Relaxed structures from a DFT study of Si on C's site near the interface of SiO2 on the polar faces of 4H-SiC

They can include metastable forms and reference structures, such as a clean host or a free molecule. Learned potentials proposed many of the starting structures, and made any amorphous part.

A periodic cell (C181H16O126Si241, charge +1, net moment 1 μB), relaxed in HSE06:
564
Lattice="10.6704 11.089 0 -11.524 11.089 0 -0.8096 0.6209 25.9901" pbc="T T T"
C 4.062 4.63 0.499
C 3.633 15.729 0.497
C -7.932 7.628 0.631
C 3.168 7.616 0.592
C 4.512 12.747 0.605
C 0.967 5.298 0.723
C 6.175 6.844 0.664
C -4.945 6.867 0.704
C -2.831 9.032 0.702
C 8.272 9.028 0.699
C 2.316 10.562 0.725
C -3.558 12.132 0.736
C 7.536 12.135 0.735
C -6.589 12.721 0.652
C 0.544 16.389 0.727
C 1.887 2.38 0.768
C -1.085 3.051 0.797
C -1.919 6.065 0.803
C 0.153 8.279 0.754
C -5.795 9.819 0.787
C 5.308 9.817 0.751
C -8.781 10.562 0.768
C -0.67 11.2 0.767
C 10.422 11.202 0.774
C 1.462 13.471 0.762
C -1.506 14.138 0.797
C -4.486 14.971 0.777
C 6.605 14.985 0.777
C -2.335 17.152 0.809
C -0.245 19.378 0.812
Si 2.753 5.848 1.156
Si -7.895 13.984 1.233
Si 3.203 13.997 1.22
Si 2.325 16.945 1.169
Si -3.248 7.322 1.346
Si -6.225 8.088 1.333
Si 4.896 8.064 1.261
Si 1.864 8.807 1.259
Si -4.067 10.326 1.272
Si 7.033 10.325 1.265
Si 4.041 11.072 1.289
Si 6.168 13.271 1.338
Si -5.782 16.21 1.279
Si 5.307 16.223 1.29
Si -3.666 18.404 1.339
Si 1.467 19.91 1.348
Si 0.606 3.577 1.389
Si -2.362 4.32 1.39
Si -0.234 6.582 1.425
Si -1.124 9.497 1.365
Si -7.065 11.044 1.366
Si 1.036 11.749 1.371
Si -10.067 11.75 1.387
Si -4.925 13.26 1.352
Si 0.182 14.669 1.389
Si -2.783 15.405 1.392
Si -0.651 17.672 1.44
Si -1.545 20.588 1.379
Si -1.889 12.452 1.5
Si 9.205 12.453 1.503
C 2.751 5.84 3.123
C 4.904 8.037 3.132
C 1.86 8.789 3.137
C 2.324 16.938 3.123
C -3.224 7.32 3.231
C -6.222 8.076 3.218
C -4.064 10.311 3.192
C 7.026 10.31 3.193
C -7.064 11.036 3.245
C 4.042 11.083 3.153
C -4.926 13.234 3.238
C 6.165 13.249 3.229
C -7.903 13.985 3.164
C 3.196 14 3.153
C -5.79 16.191 3.185
C 5.3 16.207 3.193
C -3.648 18.401 3.227
C 1.476 19.897 3.236
C 0.618 3.607 3.267
C -2.365 4.359 3.262
C -0.227 6.57 3.282
C -1.101 9.518 3.252
C -10.058 11.757 3.266
C 1.048 11.754 3.261
C -1.918 12.473 3.336
C 9.171 12.475 3.338
C 0.196 14.697 3.267
C -2.785 15.441 3.265
C -0.647 17.659 3.293
C -1.53 20.609 3.262
Si 3.603 9.311 3.557
Si 2.341 4.119 3.819
Si 4.456 6.328 3.802
Si 1.491 7.069 3.822
Si -4.509 8.572 3.833
Si 6.589 8.562 3.814
Si 5.739 11.529 3.841
Si 2.764 12.285 3.837
Si -6.211 14.466 3.838
Si 4.882 14.486 3.837
Si 1.915 15.226 3.817
Si -4.084 16.676 3.848
Si 4.019 17.436 3.821
Si 0.207 1.892 3.923
Si -0.656 4.84 3.885
Si -3.662 5.597 3.85
Si -1.521 7.802 3.88
Si -7.494 9.309 3.866
Si 0.616 10.02 3.851
Si -2.375 10.749 3.893
Si 8.721 10.748 3.899
Si -5.354 11.514 3.861
Si -8.341 12.265 3.857
Si -0.214 12.984 3.92
Si -3.224 13.718 3.89
Si 7.87 13.725 3.885
Si -1.077 15.931 3.892
Si 1.07 18.165 3.851
Si -1.942 18.89 3.884
Si 0.188 21.115 3.881
C 2.341 4.113 5.732
C -3.655 5.599 5.744
C 4.474 6.254 5.72
C 1.467 7.032 5.736
C 6.617 8.548 5.729
C -4.509 8.564 5.734
Si 3.632 9.326 5.732
C 5.771 11.552 5.748
C -6.205 14.432 5.741
C 4.887 14.488 5.742
C 1.907 15.252 5.731
C -4.078 16.671 5.744
C 4.026 17.441 5.726
C 1.066 18.174 5.746
C 0.197 1.892 5.796
C -0.662 4.836 5.766
C -1.516 7.804 5.768
C -7.493 9.306 5.76
C 0.597 10.037 5.765
C -2.384 10.757 5.776
C 8.715 10.751 5.78
C -5.356 11.494 5.753
C -8.344 12.256 5.76
C 2.737 12.353 5.753
C -0.226 12.988 5.795
C -3.226 13.714 5.771
C 7.879 13.733 5.767
C -1.081 15.938 5.771
C -1.929 18.892 5.768
C 0.189 21.121 5.775
Si 0.638 3.618 6.381
Si -2.374 4.364 6.374
Si -5.369 5.126 6.361
Si 2.766 5.816 6.388
Si -0.254 6.547 6.375
Si -3.242 7.327 6.363
Si -6.216 8.071 6.371
Si -1.129 9.53 6.405
Si -4.091 10.272 6.398
Si 7.007 10.279 6.4
Si -7.063 11.023 6.391
Si -10.045 11.755 6.404
Si 1.057 11.776 6.408
Si -1.945 12.485 6.387
Si 9.149 12.482 6.386
Si -4.933 13.205 6.379
Si 6.178 13.267 6.38
Si -7.91 13.968 6.387
Si 3.175 14.048 6.389
Si 0.215 14.724 6.381
Si -2.789 15.441 6.374
Si -5.774 16.137 6.363
Si 2.333 16.956 6.384
Si -0.635 17.665 6.371
Si -3.629 18.394 6.366
Si 1.477 19.894 6.39
Si -1.516 20.62 6.4
Si 5.041 7.847 6.487
Si 1.638 8.697 6.519
Si 4.072 11.297 6.508
C -2.366 4.36 8.25
C -5.37 5.12 8.245
C -3.235 7.335 8.238
C -5.791 16.188 8.249
C -0.635 17.671 8.245
C -3.658 18.415 8.242
C 0.644 3.627 8.258
C 2.76 5.836 8.282
C -0.215 6.58 8.25
C 4.913 8.03 8.338
C -6.211 8.068 8.265
C -9.192 8.801 8.279
C 1.885 8.787 8.344
C -1.088 9.534 8.287
C -4.084 10.279 8.287
C 7.01 10.28 8.288
C -7.063 11.021 8.286
C -10.047 11.76 8.292
C 1.055 11.762 8.294
C -1.945 12.478 8.258
C 9.147 12.48 8.257
C -4.94 13.208 8.26
C 6.155 13.227 8.265
C -7.909 13.971 8.285
C 3.189 13.992 8.292
C 0.221 14.72 8.258
C -2.789 15.442 8.251
C 2.333 16.941 8.28
C -1.515 20.624 8.282
C 4.044 11.071 8.364
Si -1.942 6.113 8.833
Si -4.525 14.934 8.843
Si 6.567 14.957 8.843
Si -2.351 17.199 8.83
Si -1.058 3.104 8.852
Si 1.051 5.339 8.919
Si -4.935 6.837 8.893
Si 3.193 7.544 8.945
Si -7.909 7.573 8.919
Si -2.809 9.047 8.911
Si -5.791 9.786 8.925
Si 5.317 9.788 8.941
Si -8.766 10.525 8.917
Si 2.329 10.541 8.94
Si -11.763 11.266 8.91
Si -0.665 11.27 8.915
Si -3.648 12.004 8.921
Si 7.447 12.012 8.922
Si -6.64 12.737 8.944
Si -9.614 13.488 8.927
Si 1.487 13.5 8.932
Si -1.479 14.194 8.852
Si -7.485 15.687 8.925
Si 3.607 15.713 8.926
Si 0.63 16.439 8.914
Si -5.332 17.89 8.939
Si -0.228 19.391 8.903
Si -3.226 20.133 8.908
Si 0.162 8.289 8.951
Si 4.465 12.783 8.995
C -1.044 3.093 10.709
C -1.935 6.121 10.677
C -1.467 14.181 10.71
C -4.537 14.931 10.69
C 6.558 14.941 10.69
C -2.357 17.207 10.675
C 1.052 5.342 10.823
C -4.931 6.833 10.786
C -7.904 7.571 10.822
C 3.193 7.564 10.837
C 0.184 8.291 10.819
C -2.802 9.046 10.801
C -5.788 9.785 10.826
C 5.309 9.783 10.838
C -8.769 10.526 10.803
C 2.327 10.525 10.818
C -11.766 11.274 10.798
C -0.666 11.274 10.802
C -3.643 12.01 10.827
C 7.449 12.013 10.829
C -9.615 13.499 10.829
C 1.485 13.5 10.835
C -7.483 15.696 10.828
C 3.613 15.705 10.829
C 0.628 16.432 10.82
C -5.346 17.906 10.815
C -0.232 19.384 10.79
C -3.23 20.132 10.8
C -6.643 12.739 10.869
C 4.457 12.757 10.902
Si -2.364 4.353 11.099
Si -2.788 15.441 11.097
Si -5.325 5.097 11.395
Si -0.261 6.553 11.414
Si -3.216 7.299 11.394
Si -9.201 8.801 11.42
Si 1.896 8.798 11.435
Si -1.09 9.547 11.411
Si -4.079 10.281 11.445
Si 7.022 10.28 11.449
Si -10.052 11.764 11.409
Si 1.045 11.768 11.419
Si -5.748 16.171 11.405
Si -0.681 17.65 11.401
Si -3.632 18.385 11.404
Si -1.51 20.631 11.397
Si -1.51 1.425 11.458
Si 0.604 3.619 11.461
Si 2.765 5.838 11.466
Si -6.197 8.063 11.467
Si 4.906 8.056 11.48
Si -7.076 10.998 11.483
Si 4.024 11.004 11.495
Si -1.936 12.516 11.46
Si -4.917 13.25 11.457
Si 6.185 13.261 11.47
Si -7.922 13.987 11.506
Si 3.173 14.002 11.52
Si 0.178 14.713 11.462
Si 2.338 16.938 11.459
C -2.356 4.336 12.82
C -2.784 15.426 12.818
C -5.278 5.082 13.271
C -0.286 6.528 13.307
C -3.195 7.268 13.285
C -9.219 8.797 13.291
C 1.877 8.795 13.302
C -1.082 9.559 13.272
C -4.078 10.28 13.329
C 7.021 10.28 13.333
C -10.048 11.766 13.262
C 1.049 11.768 13.271
C -5.705 16.165 13.278
C -0.71 17.62 13.299
C -3.618 18.356 13.292
C -1.507 20.646 13.264
C -1.513 1.452 13.43
C 0.564 3.624 13.41
C 2.785 5.856 13.364
C -6.178 8.056 13.405
C 4.921 8.053 13.415
C -7.078 10.979 13.403
C 4.02 10.981 13.412
C -1.941 12.541 13.432
C -4.902 13.265 13.385
C 6.199 13.269 13.395
C 0.137 14.716 13.41
C 2.358 16.95 13.36
C -7.941 14.009 13.464
C 3.154 14.016 13.473
Si -3.457 5.435 13.795
Si -1.329 15.881 13.847
Si -3.883 16.523 13.798
Si -2.738 2.881 13.882
Si -0.903 4.789 13.851
Si -6.542 6.3 13.924
Si 4.557 6.294 13.93
Si 1.421 7.069 13.904
Si -1.503 7.814 13.852
Si -10.479 10.046 13.883
Si 0.617 10.048 13.892
Si -2.371 10.776 13.935
Si 8.731 10.774 13.932
Si -3.168 13.969 13.877
Si 0.995 18.163 13.896
Si -1.924 18.903 13.852
Si 0.226 1.871 13.993
Si 2.245 4.194 14.047
Si -4.434 8.526 13.962
Si 6.668 8.525 13.968
Si -7.543 9.215 14.034
Si 3.556 9.215 14.044
Si -5.356 11.517 13.969
Si 5.744 11.519 13.975
Si -8.364 12.234 13.963
Si 2.734 12.239 13.97
Si -0.203 12.964 13.998
Si -6.176 14.499 13.969
Si 4.923 14.507 13.97
Si 1.817 15.29 14.048
C -2.375 4.406 15.137
C -2.802 15.494 15.135
H 0.833 18.237 15.343
H 1.261 7.14 15.35
O -1.56 7.945 15.48
O -10.429 10.215 15.525
O 0.667 10.217 15.533
O -1.978 19.036 15.48
O 0.428 1.657 15.65
O -6.305 6.165 15.55
O 4.793 6.157 15.555
O -4.107 8.561 15.589
O 6.997 8.561 15.595
O -7.775 8.937 15.648
O -2.366 10.514 15.563
O 8.739 10.512 15.56
O -5.464 11.529 15.583
O 5.631 11.529 15.588
O -8.574 12.114 15.59
O 2.523 12.118 15.597
O -6.014 14.714 15.597
O 5.087 14.725 15.596
O 1.986 4.486 15.658
O 3.322 8.936 15.656
O 0 12.749 15.655
O 1.554 15.581 15.659
Si -2.613 9.004 16.129
Si -3.032 20.093 16.131
H -2.392 4.448 16.221
Si -9.997 11.631 16.218
Si 1.099 11.635 16.224
H -2.818 15.533 16.22
Si -6.344 15.998 16.525
Si 4.752 16.009 16.524
H -0.699 1.778 17.084
Si 2.393 5.134 17.096
O 2.438 6.749 17.091
Si -8.027 8.247 17.11
Si 3.07 8.245 17.119
Si -5.308 11.838 17.148
H -1.126 12.865 17.094
Si 1.964 16.229 17.096
O 2.007 17.842 17.086
Si 5.788 11.84 17.151
O -4.075 12.86 17.322
O 7.02 12.866 17.318
O -7.653 15.657 17.404
O 3.443 15.663 17.401
O -4.837 5.284 17.659
O -2.354 8.948 17.695
O -6.64 12.556 17.741
O 4.456 12.555 17.747
O -5.262 16.363 17.659
O -2.774 20.037 17.697
O -6.57 8.187 17.79
O 4.527 8.19 17.799
O -9.88 11.493 17.817
O 1.22 11.495 17.823
O -1.083 1.557 17.941
O -5.04 10.407 17.867
O 6.061 10.409 17.869
O -1.509 12.641 17.95
O -9.02 9.101 18.058
O 2.072 9.097 18.064
O 1.498 4.586 18.324
O 1.071 15.682 18.327
Si -2.922 13.248 18.384
Si 8.176 13.253 18.377
O -2.391 3.786 18.501
O -2.818 14.87 18.506
Si -5.532 9.069 18.641
Si 5.57 9.072 18.644
O -2.157 6.484 18.709
O -2.587 17.569 18.706
Si -2.719 7.988 18.937
Si -9.626 10.32 18.934
Si 1.47 10.32 18.939
Si -3.142 19.076 18.938
O -4.329 8.072 19.043
O -4.751 19.164 19.045
Si -6.979 13.306 19.14
Si 4.118 13.311 19.143
Si -5.227 5.041 19.254
O -8.541 13.69 19.268
O 2.559 13.702 19.275
Si -5.655 16.126 19.254
O -6.055 14.575 19.42
O 5.049 14.577 19.415
Si -2.409 5.075 19.482
Si -2.838 16.162 19.483
Si 1.879 3.705 19.644
O -0.364 21.102 19.649
H -6.277 5.937 19.729
O 0.059 10.02 19.652
Si 1.453 14.805 19.65
H -6.703 17.026 19.725
O -3.355 12.553 19.779
O 7.745 12.557 19.772
O -6.251 9.55 19.988
O 4.854 9.559 19.992
O -3.882 5.23 20.133
O -4.311 16.315 20.134
O 0.525 3.003 20.184
O -8.597 10.661 20.158
O 2.502 10.658 20.161
O 0.101 14.099 20.19
O -2.062 8.598 20.264
O -6.571 12.249 20.28
O 4.522 12.255 20.287
O -2.48 19.678 20.266
O -1.315 4.849 20.64
O -1.744 15.942 20.642
Si -7.048 10.764 20.666
Si 4.049 10.768 20.669
Si -1.015 9.692 20.811
Si -1.437 20.778 20.81
O 2.435 4.649 20.868
O 2.004 15.756 20.872
Si -0.517 3.596 21.285
O -1.853 10.981 21.311
O 9.246 10.98 21.299
Si -2.852 12.257 21.277
Si 8.248 12.255 21.268
Si -0.943 14.691 21.289
O -1.558 2.46 21.733
O 1.048 6.688 21.743
O -1.983 13.552 21.734
O 0.621 17.798 21.754
O -0.245 9.01 22.063
O -0.671 20.112 22.072
Si 1.652 5.24 22.162
O -6.582 10.683 22.217
O 4.514 10.684 22.22
O -4.175 12.028 22.205
O 6.926 12.022 22.194
Si 1.222 16.348 22.167
O 0.412 4.214 22.481
O -0.016 15.317 22.484
Si 0.191 7.627 22.742
Si -0.234 18.732 22.759
Si -5.475 11.53 23.057
Si 5.628 11.533 23.05
O -1.125 6.786 23.213
O -1.55 17.884 23.219
O 2.531 5.497 23.498
O 2.098 16.616 23.503
O -6.299 12.659 23.839
O 4.813 12.68 23.816
O 1.152 7.909 24.02
O 0.714 19.018 24.047
O -2.268 4.458 24.12
O -2.694 15.554 24.125
O -7.409 14.785 24.232
O 3.67 14.806 24.186
O -1.333 2.035 24.335
O -6.02 5.999 24.317
O -7.167 8.186 24.28
O 3.948 8.187 24.256
O -4.423 8.251 24.294
O -8.713 10.122 24.348
O 2.376 10.112 24.315
O -2.391 10.383 24.35
O -4.937 10.656 24.294
O 6.167 10.661 24.289
O -0.006 11.256 24.32
O 2.209 12.67 24.341
O -1.764 13.127 24.331
O -6.448 17.075 24.288
O -4.838 19.343 24.267
O -2.811 21.471 24.35
O -11.097 11.248 24.35
O -8.899 12.674 24.381
Si -1.509 5.874 24.48
Si -1.931 16.968 24.484
Si -7.845 16.261 24.595
Si 3.247 16.277 24.594
Si 2.446 8.556 24.732
Si 3.655 13.314 24.713
Si -5.782 7.521 24.826
Si 5.333 7.505 24.791
Si -8.661 8.567 24.77
Si -3.789 9.68 24.837
Si 7.315 9.679 24.83
Si -7.444 13.29 24.755
Si -9.598 11.324 24.915
Si 1.498 11.326 24.872
Si -1.466 11.633 24.89
Si 9.633 11.631 24.9
Si -2.298 3.121 25.062
Si -2.725 14.213 25.062
O -0.103 5.664 25.304
O -0.526 16.754 25.308
O -2.549 6.757 25.362
O -4.071 13.229 25.353
O 7.025 13.229 25.352
O -2.968 17.853 25.368
H 4.493 10.454 25.648
H 0.994 3.008 25.664
H -4.843 4.511 25.672
H -0.731 8.839 25.654
H -6.635 10.451 25.684
H 0.565 14.101 25.658
H -5.262 15.575 25.673
H -1.073 19.954 25.707
